Relaxed crystal structures

K4P2O7 (R3m), relaxed in r2SCAN:
{"group": "R3m", "cell": {"a": 5.929, "c": 22.492}, "sites": [["K", "3a", 0, 0, 0.5], ["K", "3a", 0, 0, 0.2032], ["K", "3a", 0, 0, 0.7745], ["K", "3a", 0, 0, 0.3425], ["P", "3a", 0, 0, 0.0656], ["P", "3a", 0, 0, 0.922], ["O", "3a", 0, 0, -0.0051], ["O", "9b", 0.1416, -0.1416, 0.0862], ["O", "9b", -0.1419, 0.1419, 0.9036]]}

K4P2O7 (Cm), relaxed in r2SCAN:
{"group": "Cm", "cell": {"a": 11.056, "b": 5.805, "c": 8.105, "beta": 122.04}, "sites": [["K", "2a", 0.507, 0, 0.5], ["K", "2a", 0.2427, 0, 0.5583], ["K", "2a", 0.6448, 0, 0.1482], ["K", "2a", 0.2432, 0, -0.0283], ["P", "2a", -0.025, 0, 0.1354], ["P", "2a", 0.9032, 0, 0.727], ["O", "2a", 0.8635, 0, -0.1025], ["O", "2a", 0.127, 0, 0.1778], ["O", "4b", -0.0589, 0.2177, 0.2067], ["O", "2a", 0.7559, 0, 0.5416], ["O", "4b", -0.0135, 0.2202, 0.7545]]}

Cs4P2O7 (Cm), relaxed in r2SCAN:
{"group": "Cm", "cell": {"a": 12.581, "b": 6.241, "c": 8.832, "beta": 123.67}, "sites": [["Cs", "2a", 0.507, 0, 0.5], ["Cs", "2a", 0.2281, 0, 0.5435], ["Cs", "2a", 0.6185, 0, 0.119], ["Cs", "2a", 0.2291, 0, 0.9617], ["P", "2a", 0.9666, 0, 0.1125], ["P", "2a", 0.8905, 0, 0.7262], ["O", "2a", 0.8628, 0, 0.8901], ["O", "2a", 0.1003, 0, 0.1484], ["O", "4b", 0.9403, 0.2032, 0.1818], ["O", "2a", 0.7551, 0, 0.5553], ["O", "4b", 0.9634, 0.2051, 0.748]]}

Na4P2O7 (Cm), relaxed in r2SCAN:
{"group": "Cm", "cell": {"a": 10.63, "b": 5.325, "c": 6.904, "beta": 120.1}, "sites": [["Na", "2a", 0.507, 0, 0.5], ["Na", "2a", 0.2463, 0, 0.4069], ["Na", "2a", 0.5169, 0, 0.0484], ["Na", "2a", 0.1444, 0, 0.9273], ["P", "2a", 0.8705, 0, 0.0983], ["P", "2a", 0.831, 0, 0.6476], ["O", "2a", 0.7665, 0, 0.8213], ["O", "2a", 0.0248, 0, 0.1393], ["O", "4b", 0.8306, 0.2414, 0.1703], ["O", "2a", 0.69, 0, 0.4261], ["O", "4b", -0.0774, 0.2366, 0.6949]]}

Na4P2O7 (P1), relaxed in r2SCAN:
{"group": "P1", "cell": {"a": 5.709, "b": 7.092, "c": 7.159, "alpha": 131.75, "beta": 115.22, "gamma": 52.06}, "sites": [["Na", "1a", 0.442, 0.572, 0.5], ["Na", "1a", 0.2677, 0.2654, 0.6245], ["Na", "1a", 0.4189, 0.7136, 0.1223], ["Na", "1a", 0.0221, 0.3269, 1.1871], ["P", "1a", 0.8043, 0.931, 0.1956], ["P", "1a", 0.8006, 0.8937, 0.7593], ["O", "1a", 0.7144, 0.8384, 0.9041], ["O", "1a", -0.0591, 0.1208, 0.3185], ["O", "1a", 0.5047, 0.0986, 0.301], ["O", "1a", 0.024, 0.6475, 0.1747], ["O", "1a", 0.6492, 0.7668, 0.5041], ["O", "1a", 0.6705, 0.2169, 0.8976], ["O", "1a", 0.1389, 0.7247, 0.7569]]}

Rb4P2O7 (Cm), relaxed in r2SCAN:
{"group": "Cm", "cell": {"a": 11.526, "b": 5.998, "c": 8.452, "beta": 122.41}, "sites": [["Rb", "2a", 0.507, 0, 0.5], ["Rb", "2a", 0.2386, 0, 0.5593], ["Rb", "2a", 0.6506, 0, 0.1466], ["Rb", "2a", 0.2512, 0, 0.9697], ["P", "2a", 0.9849, 0, 0.1345], ["P", "2a", 0.9075, 0, 0.7368], ["O", "2a", 0.875, 0, 0.9061], ["O", "2a", 0.1304, 0, 0.1733], ["O", "4b", 0.9543, 0.2106, 0.2058], ["O", "2a", 0.7637, 0, 0.5607], ["O", "4b", 0.9866, 0.2135, 0.7602]]}

Cs4P2O7 (Cm), relaxed in r2SCAN:
{"group": "Cm", "cell": {"a": 11.066, "b": 6.361, "c": 9.182, "beta": 110.28}, "sites": [["Cs", "2a", 0.652, 0, 0], ["Cs", "2a", 0.4004, 0, 0.2295], ["Cs", "2a", 0.2481, 0, 0.7106], ["Cs", "2a", 0.8235, 0, 0.4587], ["P", "2a", 0.0654, 0, 0.2047], ["P", "2a", 0.9649, 0, 0.8415], ["O", "2a", 0.064, 0, 0.0248], ["O", "2a", 0.9277, 0, 0.2027], ["O", "2a", 0.8266, 0, 0.8364], ["O", "4b", 0.1391, 0.1992, 0.2756], ["O", "4b", 0.9995, 0.1981, 0.7713]]}

Cs4P2O7 (C2), relaxed in r2SCAN:
{"group": "C2", "cell": {"a": 10.712, "b": 6.738, "c": 7.604, "beta": 105.58}, "sites": [["Cs", "2a", 0, 0, 0], ["Cs", "2b", 0, 0.0122, 0.5], ["Cs", "4c", 0.1757, 0.52, 0.7019], ["P", "4c", 0.1188, 0.5061, 0.1878], ["O", "2a", 0, 0.5376, 0], ["O", "4c", 0.0843, 0.3222, 0.2823], ["O", "4c", 0.1123, 0.6945, 0.297], ["O", "4c", 0.2567, 0.984, 0.8692]]}

Cs4P2O7 (R3m), relaxed in r2SCAN:
{"group": "R3m", "cell": {"a": 6.425, "c": 24.206}, "sites": [["Cs", "3a", 0, 0, 0.504], ["Cs", "3a", 0, 0, 0.1971], ["Cs", "3a", 0, 0, 0.7652], ["Cs", "3a", 0, 0, 0.339], ["P", "3a", 0, 0, 0.0603], ["P", "3a", 0, 0, 0.9261], ["O", "3a", 0, 0, -0.0056], ["O", "9b", 0.1307, -0.1307, 0.0799], ["O", "9b", -0.1315, 0.1315, 0.9091]]}
